Relaxed crystal structures

SiO(SO4) (C2/c), relaxed in r2SCAN+rVV10:
{"group": "C2/c", "cell": {"a": 6.323, "b": 7.707, "c": 6.246, "beta": 113.45}, "sites": [["Si", "4b", 0, 0.5, 0], ["S", "4e", 0, 0.1675, 0.25], ["O", "8f", 0.1854, 0.0557, 0.4059], ["O", "8f", 0.0877, 0.2767, 0.1085], ["O", "4e", 0, 0.5626, 0.25]]}

B2SO6 (Fdd2), relaxed in r2SCAN+rVV10:
{"group": "Fdd2", "cell": {"a": 12.356, "b": 12.685, "c": 4.483}, "sites": [["S", "8a", 0, 0, 0], ["B", "16b", 0.2141, 0.0358, 0.079], ["O", "16b", 0.2282, 0.1608, 0.0498], ["O", "16b", 0.093, 0.0228, 0.2015], ["O", "16b", 0.2159, 0.0039, 0.7859]]}

B2SO6 (C2), relaxed in r2SCAN+rVV10:
{"group": "C2", "cell": {"a": 7.724, "b": 4.242, "c": 11.799, "beta": 96.65}, "sites": [["S", "4c", 0.1211, 0.635, 0.3362], ["B", "4c", 0.9293, 0.1381, 0.2468], ["B", "4c", 0.797, 0.1154, 0.0476], ["O", "4c", 0.8931, 0.9943, 0.1417], ["O", "4c", 0.9928, 0.9023, 0.3377], ["O", "4c", 0.0575, 0.4037, 0.2416], ["O", "4c", 0.153, 0.492, 0.444], ["O", "4c", 0.2754, 0.7927, 0.2916], ["O", "4c", 0.7753, 0.4335, 0.0403]]}

B2SO6 (I-42d), relaxed in r2SCAN+rVV10:
{"group": "I-42d", "cell": {"a": 4.195, "c": 19.677}, "sites": [["S", "4a", 0, 0, 0], ["B", "8c", 0, 0, 0.3414], ["O", "8d", 0.6465, 0.25, 0.125], ["O", "16e", 0.2497, 0.1566, 0.0412]]}

B2SO6 (C2), relaxed in r2SCAN+rVV10:
{"group": "C2", "cell": {"a": 7.384, "b": 4.37, "c": 12.926, "beta": 108.81}, "sites": [["S", "4c", 0.0195, 0.03, 0.3403], ["B", "4c", 0.307, 0.0383, 0.2533], ["B", "4c", 0.2727, 0.0986, 0.0507], ["O", "4c", 0.3217, -0.0232, 0.1522], ["O", "4c", 0.9556, 0.3577, 0.34], ["O", "4c", 0.1073, 0.9714, 0.2506], ["O", "4c", 0.1405, 0.9452, 0.4446], ["O", "4c", 0.8322, 0.86, 0.296], ["O", "4c", 0.2552, 0.4103, 0.0381]]}
